Relaxed structures from a DFT study of an N dangling bond (backed by three Al) near the interface of Al2O3 on Al0.25Ga0.75N(0001)

They can include metastable forms and reference structures, such as a clean host or a free molecule. Learned potentials proposed many of the starting structures, and made any amorphous part.

A periodic cell (Al71Ga56H3N75O79, charge -1), relaxed in r2SCAN:
284
Lattice="11.4785 0 0 -0.4415 11.47 0 -0.3357 -0.4538 23.5157" pbc="T T T"
N 3.49 0.887 0.017
N 5.578 3.177 0.027
N 2.529 4 0.129
N 10.952 4.796 0.13
N 7.841 5.491 0.072
N 0.803 10.093 0.07
N 0.358 1.684 0.208
N 8.724 2.397 0.155
N 4.707 6.291 0.212
N 6.918 8.588 0.191
N 1.735 7.081 0.287
N 10.039 7.845 0.332
N 3.945 9.328 0.266
N 9.118 10.922 0.343
N 6.535 0.16 0.504
Al 5.226 1.409 0.709
Ga 2.191 2.172 0.729
Ga 7.348 3.709 0.688
Ga 10.467 2.999 0.757
Ga 4.329 4.456 0.77
Ga 1.223 5.255 0.815
Ga 9.566 6.001 0.814
Ga 6.539 6.768 0.785
Ga 2.574 10.627 0.766
Ga 10.951 11.34 0.814
Al 8.226 0.7 0.876
Al 3.489 7.581 0.855
Ga 0.353 8.356 0.855
Ga 8.656 9.099 0.904
Al 5.68 9.894 0.855
N 5.133 1.427 2.699
N 2.141 2.171 2.708
N 10.516 2.976 2.712
N 7.393 3.722 2.694
N 4.31 4.496 2.732
N 6.522 6.788 2.744
N 3.388 7.555 2.742
N 2.551 10.67 2.732
N 8.283 0.694 2.786
N 1.236 5.305 2.768
N 9.608 6.013 2.771
N 0.39 8.306 2.8
N 8.721 9.089 2.825
N 5.647 9.845 2.773
N 10.955 11.369 2.76
Al 6.499 0.183 3.219
Al 3.437 0.939 3.342
Ga 5.629 3.191 3.324
Ga 2.546 3.974 3.343
Ga 0.359 1.699 3.354
Ga 8.736 2.472 3.357
Ga 10.947 4.747 3.381
Ga 7.827 5.494 3.358
Ga 4.748 6.284 3.352
Al 1.679 7.044 3.379
Ga 10.063 7.808 3.382
Ga 6.945 8.572 3.41
Ga 3.869 9.36 3.352
Ga 0.811 10.116 3.398
Ga 9.165 10.894 3.395
N 6.518 0.178 5.196
N 3.395 0.894 5.265
N 0.309 1.722 5.32
N 8.784 2.481 5.325
N 5.644 3.22 5.29
N 2.542 3.976 5.302
N 10.927 4.704 5.347
N 7.81 5.543 5.318
N 4.793 6.314 5.316
N 1.663 7.034 5.281
N 10.034 7.835 5.339
N 3.831 9.384 5.311
N 6.992 8.556 5.368
N 0.823 10.124 5.35
N 9.175 10.833 5.356
Ga 8.271 0.676 5.898
Ga 5.183 1.42 5.875
Ga 2.096 2.19 5.945
Al 10.502 2.956 5.949
Ga 7.414 3.732 5.917
Ga 4.319 4.505 5.89
Ga 1.221 5.253 5.949
Ga 9.604 6.024 5.919
Al 6.529 6.805 5.91
Ga 3.429 7.581 5.916
Ga 0.345 8.326 5.936
Al 8.734 9.083 5.93
Ga 5.635 9.879 5.888
Al 2.548 10.631 5.926
Ga 11.386 -0.083 5.96
N 5.162 1.442 7.843
N 4.269 4.494 7.836
N 6.533 6.804 7.802
N 8.755 9.094 7.831
N 2.566 10.605 7.831
N -0.057 -0.052 7.924
N 8.283 0.704 7.876
N 2.058 2.227 7.929
N 10.5 2.903 7.865
N 7.44 3.699 7.877
N 1.252 5.224 7.932
N 9.618 6.01 7.867
N 3.433 7.621 7.874
N 0.348 8.314 7.89
N 5.585 9.876 7.853
Ga 5.628 3.231 8.431
Ga 4.758 6.297 8.413
Ga 6.96 8.619 8.432
Ga 6.502 0.191 8.491
Ga 3.4 0.922 8.504
Al 0.332 1.687 8.542
Al 8.748 2.443 8.457
Al 2.573 3.968 8.479
Ga 10.907 4.718 8.505
Ga 7.84 5.521 8.467
Ga 1.68 7.052 8.506
Ga 10.058 7.791 8.506
Al 3.86 9.378 8.465
Ga 0.808 10.094 8.535
Ga 9.192 10.885 8.492
N 8.778 2.463 10.347
N 4.769 6.278 10.335
N 5.604 3.268 10.374
N 2.655 3.979 10.392
N 7.813 5.534 10.42
N 6.938 8.697 10.373
N 3.857 9.414 10.367
N 9.214 10.882 10.444
N 6.46 0.204 10.461
N 3.369 0.889 10.481
N 0.304 1.68 10.496
N 10.877 4.694 10.481
N 1.694 7.029 10.484
N 10.063 7.757 10.456
N 0.852 10.043 10.504
Ga 7.406 3.711 10.913
Ga 1.236 5.199 10.888
Ga 5.125 1.512 11.027
Al 10.458 2.927 11.044
Al 4.385 4.561 10.983
Ga 6.505 6.864 10.956
Ga 3.497 7.598 10.972
Ga 8.747 9.106 10.997
Al 5.596 9.907 10.988
Ga 8.279 0.681 11.06
Ga 2.086 2.228 11.064
Ga 0.34 8.256 11.145
Al 2.555 10.598 11.111
Ga -0.061 -0.186 11.182
Ga 9.541 6.007 11.174
H 8.308 0.684 12.595
O 4.744 4.763 12.746
O 1.168 4.991 12.719
O 6.602 7.339 12.724
O 5.34 9.904 12.731
O 7.338 3.364 12.75
O 3.876 7.478 12.777
O 9.069 8.957 12.822
O 4.735 2.025 12.85
O 10.407 2.973 12.871
O 2.594 10.782 12.909
O 1.873 2.425 12.987
O 9.007 6.103 13.009
O 0.237 7.874 13.05
O -0.245 10.723 12.988
Al 5.693 3.387 13.627
Al 8.161 7.642 13.556
Al 8.761 2.848 13.748
Al 0.514 3.566 13.669
Al 5.326 8.287 13.697
Al 3.991 6.029 13.8
Al 0.839 6.372 13.785
Al 4.171 10.73 13.835
Al 3.319 2.171 13.989
Al 10.575 9.188 13.95
Al 1.141 11.158 14.186
O 8.686 1.276 14.619
O -0.362 5.342 14.591
O 2.409 6.17 14.651
O 5.544 0.401 14.819
O 4.147 3.546 14.842
Al 9.336 5.699 14.801
O 6.969 8.557 14.753
O 5.108 6.767 14.913
O 4.249 9.302 14.87
O 3.095 0.695 14.997
O 0.436 0.806 15.049
O 9.608 7.6 14.984
O 6.686 2.911 15.088
O 9.028 3.946 15.054
O 0.75 9.654 15.122
O 9.475 10.192 15.116
Al 10.166 0.446 15.255
Al 7.044 1.084 15.442
O 0.869 3.354 15.399
O 7.524 5.846 15.519
Al 8.004 9.541 15.848
Al 6.513 7.23 16.012
Al 7.498 4.135 16.186
Al -0.111 4.741 16.331
Al 4.51 0.758 16.363
Al 2.357 6.358 16.422
O 7.265 11.008 16.41
Al 0.554 1.928 16.551
Al 4.352 3.871 16.589
Al 4.032 9.033 16.565
O 2.514 8.107 16.724
O 10.307 1.286 16.773
O 9.748 5.691 16.809
Al 0.992 9.121 16.777
O 0.736 6.154 16.863
Al 9.655 7.473 16.913
O 6.152 1.338 17.044
O 7.989 8.161 16.975
O 3.815 2.275 17.131
O 5.933 4.425 17.233
O 5.313 7.944 17.216
O 3.265 5.12 17.284
O 10.806 8.787 17.298
O 3.952 10.665 17.296
O -0.205 3.409 17.545
O 8.492 3.703 17.664
Al 7.162 0.285 17.942
O 1.504 1.315 17.976
Al 9.612 2.384 17.953
O 1.566 9.811 18.364
O 8.489 1.108 18.647
Al 9.078 5.249 18.56
Al 3.279 2.247 18.821
O 9.724 7.12 18.855
Al 5.065 7.582 18.942
Al 10.275 9.216 18.978
Al 1.523 -0.077 19.102
Al 5.888 4.549 19.067
O 5.899 10.698 19.09
O 2.098 3.594 19.2
O 3.736 8.726 19.237
O 8.674 10.021 19.178
Al 4.078 10.571 19.229
O -0.635 10.928 19.185
Al 0.273 3.372 19.338
Al 2.924 5.221 19.25
O 4.642 5.921 19.294
O 1.684 6.563 19.354
O 3.393 0.537 19.455
O 10.558 2.064 19.48
O 4.772 3.204 19.526
O 10.648 4.853 19.477
Al 1.946 8.368 19.533
Al 9.842 0.392 19.57
O 7.53 5.123 19.572
Al -0.185 6.577 19.696
Al 7.111 9.593 19.724
O 6.495 8 19.797
O 0.117 8.428 19.949
O 1.578 -0.339 21.02
O 6.734 2.072 21.169
O 0.543 3.538 21.22
O 3.036 5.041 21.177
O 3.949 10.522 21.161
O 9.284 0.524 21.29
O 3.396 2.206 21.424
Al 5.225 2.859 21.443
O 5.782 4.697 21.413
O 2.046 8.587 21.35
O 8.944 3.773 21.477
Al 7.587 5.039 21.52
O 10.81 6.289 21.458
O 7.257 9.646 21.483
Al 3.181 0.376 21.566
O 8.016 6.836 21.604
O 4.813 7.564 21.593
O 10.018 9.204 21.618
Al 0.471 9.524 21.638
Al 10.592 4.468 21.739
Al 8.326 2.037 21.781
Al 2.234 3.556 21.766
Al 6.62 7.991 21.768
Al 4.457 5.822 21.863
Al 3.67 8.934 21.925
Al 9.62 7.465 22.02
Al 8.729 10.399 22.047
H 0.015 1.204 22.702
H 1.367 6.651 22.782

A periodic cell (Al71Ga56H3N75O79, net moment 1 μB), relaxed in r2SCAN:
284
Lattice="11.4785 0 0 -0.4415 11.47 0 -0.3357 -0.4538 23.5157" pbc="T T T"
N 3.485 0.887 0.012
N 5.575 3.183 0.033
N 8.722 2.4 0.148
N 2.526 4 0.121
N 10.947 4.797 0.114
N 7.841 5.493 0.067
N 0.801 10.091 0.062
N 0.352 1.683 0.196
N 4.707 6.291 0.204
N 6.919 8.587 0.188
N 1.731 7.081 0.277
N 10.037 7.845 0.327
N 3.943 9.326 0.255
N 9.115 10.921 0.332
N 6.528 0.164 0.517
Al 5.159 1.47 0.715
Ga 2.176 2.18 0.721
Ga 10.474 3.009 0.747
Ga 7.347 3.717 0.684
Ga 4.318 4.466 0.765
Ga 1.217 5.254 0.805
Ga 9.567 6 0.809
Ga 6.537 6.757 0.78
Al 3.48 7.571 0.845
Ga 2.565 10.623 0.759
Ga 10.958 11.338 0.806
Al 8.303 0.726 0.889
Ga 0.351 8.353 0.851
Ga 8.663 9.093 0.901
Al 5.658 9.812 0.868
N 5.163 1.397 2.675
N 2.148 2.167 2.698
N 10.513 2.97 2.703
N 7.395 3.724 2.686
N 4.312 4.489 2.726
N 6.519 6.794 2.737
N 3.392 7.556 2.733
N 2.548 10.666 2.721
N 10.948 11.37 2.75
N 8.249 0.685 2.773
N 1.236 5.302 2.758
N 9.608 6.012 2.764
N 0.39 8.304 2.793
N 8.722 9.089 2.818
N 5.654 9.878 2.76
Al 6.501 0.18 3.326
Al 3.435 0.929 3.336
Ga 5.637 3.196 3.32
Ga 2.544 3.974 3.342
Ga 0.361 1.697 3.353
Ga 8.735 2.48 3.358
Ga 10.947 4.745 3.38
Ga 7.829 5.499 3.358
Ga 4.748 6.282 3.352
Al 1.678 7.042 3.376
Ga 10.066 7.804 3.382
Ga 6.952 8.571 3.41
Ga 3.86 9.359 3.352
Ga 0.805 10.113 3.397
Ga 9.166 10.886 3.397
N 6.519 0.176 5.234
N 3.403 0.894 5.253
N 0.311 1.72 5.313
N 8.783 2.475 5.316
N 5.644 3.212 5.279
N 2.542 3.974 5.296
N 10.926 4.703 5.341
N 7.81 5.542 5.313
N 4.794 6.312 5.311
N 1.663 7.033 5.274
N 10.033 7.835 5.334
N 3.836 9.384 5.302
N 0.824 10.124 5.344
N 9.172 10.835 5.349
N 6.989 8.558 5.36
Ga 8.282 0.677 5.923
Ga 5.176 1.426 5.899
Ga 2.097 2.189 5.945
Al 10.504 2.956 5.949
Ga 7.414 3.731 5.919
Ga 4.318 4.504 5.89
Ga 9.605 6.023 5.921
Al 6.529 6.802 5.911
Ga 3.427 7.578 5.917
Ga 0.346 8.324 5.938
Al 8.734 9.082 5.933
Ga 5.632 9.867 5.912
Al 2.549 10.63 5.926
Ga 11.389 -0.084 5.962
Ga 1.221 5.252 5.95
N 4.271 4.493 7.832
N 6.535 6.804 7.798
N 8.755 9.095 7.829
N 2.568 10.605 7.827
N -0.056 -0.053 7.921
N 8.286 0.704 7.884
N 5.162 1.443 7.851
N 2.059 2.226 7.924
N 10.5 2.902 7.861
N 7.441 3.697 7.872
N 1.253 5.223 7.927
N 9.619 6.01 7.864
N 3.433 7.621 7.87
N 0.349 8.313 7.887
N 5.586 9.873 7.862
Ga 5.63 3.233 8.439
Ga 4.759 6.297 8.415
Ga 6.963 8.616 8.441
Ga 6.503 0.19 8.501
Ga 3.397 0.92 8.511
Al 0.333 1.687 8.544
Al 8.751 2.445 8.464
Al 2.574 3.967 8.479
Ga 10.908 4.717 8.506
Ga 7.842 5.521 8.469
Ga 1.68 7.051 8.507
Ga 10.059 7.79 8.508
Al 3.857 9.376 8.472
Ga 0.809 10.093 8.537
Ga 9.195 10.882 8.501
N 8.779 2.463 10.349
N 4.769 6.278 10.334
N 5.606 3.269 10.377
N 2.656 3.979 10.39
N 7.814 5.534 10.418
N 6.94 8.695 10.376
N 3.857 9.413 10.369
N 9.216 10.882 10.448
N 6.462 0.204 10.465
N 3.37 0.889 10.482
N 0.305 1.681 10.494
N 10.878 4.694 10.479
N 1.695 7.028 10.482
N 10.064 7.757 10.455
N 0.852 10.044 10.503
Ga 7.408 3.713 10.918
Ga 1.238 5.199 10.89
Ga 5.126 1.513 11.03
Al 10.46 2.928 11.047
Al 4.386 4.561 10.986
Ga 6.505 6.862 10.96
Ga 3.497 7.596 10.975
Ga 8.749 9.105 11.002
Al 5.597 9.905 10.99
Ga 8.281 0.681 11.067
Ga 2.087 2.228 11.066
Ga 0.341 8.256 11.145
Al 2.555 10.598 11.114
Ga -0.059 -0.185 11.186
Ga 9.543 6.007 11.175
H 8.312 0.685 12.601
O 4.747 4.765 12.746
O 1.17 4.992 12.721
O 6.602 7.337 12.727
O 5.342 9.902 12.731
O 7.342 3.364 12.752
O 3.876 7.475 12.779
O 9.07 8.958 12.824
O 4.738 2.026 12.851
O 10.411 2.975 12.873
O 2.595 10.784 12.911
O 1.873 2.425 12.988
O 9.008 6.104 13.008
O 0.237 7.876 13.048
O -0.243 10.727 12.991
Al 5.696 3.39 13.625
Al 8.161 7.642 13.557
Al 8.766 2.849 13.75
Al 0.518 3.566 13.671
Al 5.325 8.286 13.698
Al 3.992 6.028 13.803
Al 0.841 6.375 13.784
Al 4.174 10.731 13.832
Al 10.577 9.191 13.949
Al 3.321 2.172 13.988
Al 1.144 11.159 14.187
O 8.691 1.279 14.622
O -0.359 5.349 14.596
O 2.409 6.171 14.656
O 5.548 0.399 14.817
O 4.145 3.55 14.839
Al 9.339 5.7 14.796
O 6.969 8.558 14.755
O 5.106 6.769 14.919
O 4.247 9.302 14.868
O 3.098 0.696 14.999
O 9.607 7.599 14.986
O 0.441 0.805 15.058
O 6.687 2.913 15.087
O 9.032 3.948 15.057
O 0.753 9.653 15.123
O 9.477 10.192 15.119
Al 10.169 0.446 15.258
Al 7.046 1.087 15.438
O 0.868 3.356 15.403
O 7.528 5.849 15.521
Al 8.004 9.544 15.846
Al 6.513 7.231 16.012
Al 7.501 4.138 16.182
Al -0.111 4.743 16.332
Al 4.512 0.758 16.356
Al 2.357 6.357 16.425
O 7.268 11.011 16.414
Al 0.556 1.93 16.553
Al 4.351 3.872 16.584
Al 4.033 9.034 16.559
O 2.517 8.106 16.735
O 10.311 1.283 16.781
O 9.75 5.692 16.818
Al 0.992 9.12 16.776
O 0.74 6.148 16.878
Al 9.653 7.475 16.906
O 6.151 1.344 17.04
O 7.991 8.167 16.98
O 3.816 2.275 17.127
O 5.931 4.429 17.227
O 5.314 7.949 17.222
O 3.268 5.121 17.292
O 10.809 8.783 17.3
O 3.952 10.666 17.299
O -0.206 3.412 17.551
O 8.488 3.705 17.668
Al 7.16 0.293 17.937
O 1.512 1.326 17.99
Al 9.61 2.386 17.952
O 1.57 9.812 18.365
Al 9.078 5.251 18.558
O 8.485 1.111 18.653
Al 3.263 2.24 18.806
O 9.725 7.123 18.864
Al 5.068 7.586 18.944
Al 10.27 9.208 18.976
Al 1.517 -0.08 19.101
Al 5.887 4.55 19.05
O 5.895 10.713 19.093
O 2.1 3.596 19.208
Al 2.923 5.224 19.244
O 8.674 10.022 19.212
Al 4.08 10.575 19.22
O -0.637 10.924 19.177
Al 0.274 3.367 19.336
O 4.646 5.924 19.305
O 3.741 8.733 19.261
O 1.684 6.566 19.359
O 3.395 0.534 19.47
O 10.556 2.063 19.482
O 4.78 3.198 19.524
O 10.641 4.847 19.497
Al 1.945 8.37 19.527
Al 9.843 0.392 19.565
O 7.525 5.128 19.572
Al -0.183 6.578 19.694
Al 7.099 9.613 19.735
O 6.494 8.015 19.808
O 0.117 8.434 19.954
O 1.575 -0.341 21.019
O 6.713 2.018 21.204
O 0.54 3.527 21.22
O 3.035 5.042 21.175
O 3.969 10.531 21.186
O 9.288 0.527 21.292
O 2.045 8.588 21.348
O 3.399 2.207 21.429
Al 5.218 2.856 21.411
O 5.785 4.682 21.42
Al 3.178 0.379 21.545
O 8.93 3.768 21.471
Al 7.583 5.044 21.509
O 10.815 6.291 21.459
O 7.226 9.674 21.505
O 8.012 6.84 21.606
O 4.816 7.56 21.598
O 10.013 9.198 21.622
Al 0.468 9.518 21.626
Al 10.586 4.467 21.711
Al 8.326 2.036 21.765
Al 2.232 3.557 21.753
Al 4.46 5.815 21.85
Al 6.618 7.992 21.756
Al 3.668 8.927 21.904
Al 9.621 7.46 22.015
Al 8.735 10.396 22.029
H 0.012 1.206 22.69
H 1.359 6.648 22.771

A periodic cell (Al71Ga56H3N75O79, charge +1), relaxed in r2SCAN:
284
Lattice="11.4785 0 0 -0.4415 11.47 0 -0.3357 -0.4538 23.5157" pbc="T T T"
N 3.479 0.893 0.016
N 5.573 3.191 0.068
N 2.52 4.008 0.124
N 10.937 4.804 0.112
N 7.833 5.502 0.084
N 0.791 10.098 0.065
N 0.345 1.69 0.199
N 8.712 2.408 0.162
N 4.7 6.299 0.21
N 6.911 8.597 0.197
N 1.723 7.088 0.278
N 10.028 7.852 0.333
N 3.937 9.335 0.259
N 9.104 10.93 0.34
N 6.518 0.172 0.585
Al 5.164 1.461 0.704
Ga 2.171 2.187 0.721
Ga 10.469 3.017 0.749
Ga 7.34 3.725 0.689
Ga 4.309 4.476 0.769
Ga 1.208 5.262 0.801
Ga 9.564 6.008 0.811
Ga 6.527 6.769 0.785
Al 3.472 7.581 0.845
Ga 2.556 10.629 0.757
Ga 10.95 11.346 0.807
Al 8.28 0.728 0.893
Ga 0.344 8.36 0.851
Ga 8.655 9.1 0.903
Al 5.651 9.834 0.869
N 5.157 1.41 2.7
N 2.141 2.174 2.7
N 10.509 2.979 2.708
N 7.391 3.734 2.702
N 4.304 4.497 2.734
N 6.514 6.799 2.745
N 3.384 7.561 2.735
N 2.542 10.671 2.723
N 8.251 0.694 2.796
N 1.23 5.308 2.757
N 9.605 6.019 2.769
N 0.385 8.311 2.794
N 8.717 9.094 2.825
N 5.645 9.876 2.779
N 10.944 11.376 2.752
Al 6.497 0.183 3.308
Al 3.418 0.932 3.337
Ga 5.63 3.21 3.319
Ga 2.534 3.979 3.342
Ga 0.355 1.703 3.355
Ga 8.736 2.492 3.36
Ga 10.945 4.754 3.381
Ga 7.828 5.512 3.36
Ga 4.739 6.291 3.353
Al 1.671 7.047 3.375
Ga 10.065 7.81 3.383
Ga 6.95 8.574 3.411
Ga 3.847 9.362 3.352
Ga 0.799 10.117 3.396
Ga 9.169 10.889 3.398
N 6.515 0.18 5.231
N 3.399 0.899 5.254
N 0.307 1.725 5.314
N 8.777 2.478 5.322
N 5.639 3.214 5.284
N 2.536 3.979 5.296
N 10.922 4.708 5.343
N 7.806 5.546 5.316
N 4.787 6.316 5.311
N 1.657 7.038 5.274
N 10.029 7.84 5.336
N 3.833 9.388 5.305
N 0.819 10.129 5.344
N 6.983 8.563 5.364
N 9.167 10.841 5.353
Ga 8.274 0.679 5.922
Ga 5.17 1.425 5.898
Ga 2.092 2.196 5.947
Ga 7.41 3.738 5.918
Ga 4.307 4.511 5.889
Ga 9.603 6.028 5.923
Al 6.521 6.806 5.91
Ga 3.419 7.58 5.917
Ga 0.342 8.329 5.939
Al 8.731 9.086 5.931
Ga 5.626 9.873 5.91
Al 2.542 10.634 5.927
Ga 11.386 -0.078 5.963
Al 10.505 2.962 5.951
Ga 1.216 5.259 5.953
N 4.269 4.496 7.83
N 6.531 6.809 7.798
N 8.749 9.1 7.831
N 2.563 10.609 7.826
N -0.062 -0.05 7.922
N 8.282 0.706 7.884
N 5.159 1.446 7.851
N 2.056 2.229 7.923
N 10.495 2.906 7.862
N 7.438 3.7 7.872
N 1.249 5.227 7.927
N 9.615 6.014 7.865
N 3.429 7.624 7.868
N 0.345 8.317 7.887
N 5.582 9.878 7.862
Ga 5.624 3.236 8.441
Ga 4.754 6.301 8.415
Ga 6.958 8.619 8.443
Ga 6.499 0.194 8.5
Ga 3.391 0.923 8.514
Al 0.33 1.691 8.547
Al 8.749 2.448 8.463
Al 2.569 3.971 8.481
Ga 10.906 4.723 8.51
Ga 7.84 5.528 8.471
Ga 1.675 7.054 8.51
Ga 10.057 7.795 8.511
Al 3.851 9.38 8.472
Ga 0.804 10.096 8.54
Ga 9.192 10.886 8.499
N 4.766 6.282 10.332
N 8.774 2.463 10.352
N 5.602 3.273 10.374
N 2.652 3.982 10.39
N 7.811 5.537 10.417
N 6.936 8.699 10.376
N 3.852 9.416 10.367
N 9.213 10.884 10.449
N 6.458 0.208 10.465
N 3.365 0.892 10.482
N 0.301 1.684 10.494
N 10.874 4.698 10.479
N 1.691 7.032 10.481
N 10.059 7.761 10.455
N 0.847 10.047 10.503
Ga 7.402 3.716 10.919
Ga 1.235 5.203 10.894
Ga 5.118 1.518 11.034
Al 4.381 4.565 10.987
Ga 6.5 6.862 10.963
Ga 3.491 7.601 10.977
Ga 8.745 9.106 11.007
Al 5.59 9.907 10.994
Ga 8.276 0.682 11.054
Ga 2.083 2.232 11.072
Al 10.459 2.932 11.051
Al 2.55 10.601 11.116
Ga -0.059 -0.18 11.192
Ga 9.54 6.01 11.181
Ga 0.339 8.259 11.15
H 8.31 0.655 12.598
O 7.339 3.364 12.749
O 4.749 4.771 12.743
O 1.168 4.998 12.722
O 6.599 7.348 12.724
O 5.334 9.91 12.732
O 4.733 2.031 12.848
O 3.873 7.479 12.778
O 9.067 8.961 12.825
O 10.406 2.983 12.873
O 2.587 10.785 12.908
O 1.867 2.431 12.989
O 9.003 6.107 13.008
O 0.234 7.88 13.047
O -0.249 10.733 12.992
Al 5.692 3.394 13.626
Al 8.157 7.647 13.563
Al 0.513 3.576 13.675
Al 5.32 8.295 13.701
Al 8.763 2.863 13.753
Al 3.99 6.032 13.804
Al 0.84 6.38 13.787
Al 4.163 10.738 13.836
Al 3.316 2.175 13.987
Al 10.575 9.192 13.956
Al 1.14 11.16 14.19
O 8.688 1.275 14.595
O -0.361 5.352 14.595
O 2.408 6.176 14.657
O 5.547 0.405 14.814
O 4.143 3.555 14.834
Al 9.338 5.706 14.8
O 6.965 8.565 14.755
O 5.105 6.775 14.917
O 4.241 9.308 14.868
O 3.1 0.694 14.992
O 9.606 7.604 14.985
O 0.44 0.805 15.066
O 6.692 2.917 15.082
O 9.033 3.953 15.063
O 0.745 9.652 15.122
O 9.473 10.196 15.119
Al 10.166 0.449 15.254
Al 7.045 1.091 15.435
O 0.863 3.36 15.407
O 7.527 5.857 15.517
Al 7.999 9.552 15.848
Al 6.51 7.238 16.013
Al 7.498 4.146 16.18
Al -0.114 4.749 16.335
Al 4.513 0.762 16.353
Al 2.353 6.365 16.426
O 7.27 11.024 16.413
Al 0.546 1.938 16.554
Al 4.341 3.879 16.577
Al 4.027 9.04 16.561
O 2.512 8.113 16.739
O 10.294 1.3 16.772
O 9.746 5.699 16.82
Al 0.986 9.123 16.777
O 0.734 6.157 16.877
Al 9.648 7.481 16.908
O 6.147 1.352 17.037
O 7.986 8.174 16.981
O 3.808 2.28 17.116
O 5.923 4.439 17.214
O 5.308 7.954 17.223
O 3.26 5.125 17.294
O 10.802 8.789 17.304
O 3.946 10.673 17.3
O -0.212 3.421 17.556
O 8.477 3.715 17.672
Al 7.153 0.3 17.936
O 1.509 1.338 17.996
Al 9.599 2.395 17.955
O 1.562 9.819 18.368
Al 9.07 5.259 18.558
O 8.474 1.121 18.662
Al 3.233 2.236 18.783
O 9.715 7.124 18.868
Al 5.06 7.592 18.944
Al 5.878 4.56 19.028
Al 10.263 9.22 18.976
Al 1.508 -0.075 19.105
O 5.889 10.72 19.094
O 2.094 3.601 19.216
Al 2.913 5.233 19.243
O 8.667 10.031 19.22
Al 4.073 10.581 19.219
O -0.646 10.935 19.178
Al 0.266 3.372 19.34
O 4.64 5.927 19.308
O 3.734 8.738 19.266
O 1.673 6.572 19.363
O 3.386 0.543 19.474
O 10.547 2.069 19.485
O 4.781 3.2 19.515
O 10.627 4.849 19.511
Al 1.936 8.377 19.53
Al 9.833 0.4 19.571
O 7.51 5.131 19.574
Al -0.193 6.586 19.7
Al 7.091 9.618 19.736
O 6.485 8.019 19.812
O 0.106 8.443 19.96
O 1.567 -0.332 21.023
O 6.686 2.004 21.239
O 0.531 3.529 21.225
O 3.028 5.047 21.177
O 3.962 10.538 21.188
O 9.276 0.536 21.3
O 3.401 2.217 21.441
Al 5.194 2.868 21.37
O 5.773 4.678 21.437
O 2.036 8.594 21.352
Al 3.174 0.385 21.542
O 8.909 3.768 21.477
Al 7.569 5.048 21.499
O 10.802 6.299 21.465
O 7.218 9.677 21.509
O 7.998 6.84 21.617
O 4.808 7.564 21.606
O 10.002 9.206 21.632
Al 0.458 9.525 21.626
Al 10.573 4.472 21.702
Al 8.315 2.037 21.776
Al 2.223 3.564 21.753
Al 6.606 7.999 21.757
Al 4.451 5.821 21.854
Al 3.66 8.935 21.905
Al 9.61 7.468 22.017
Al 8.722 10.402 22.034
H 0.003 1.213 22.693
H 1.351 6.658 22.772
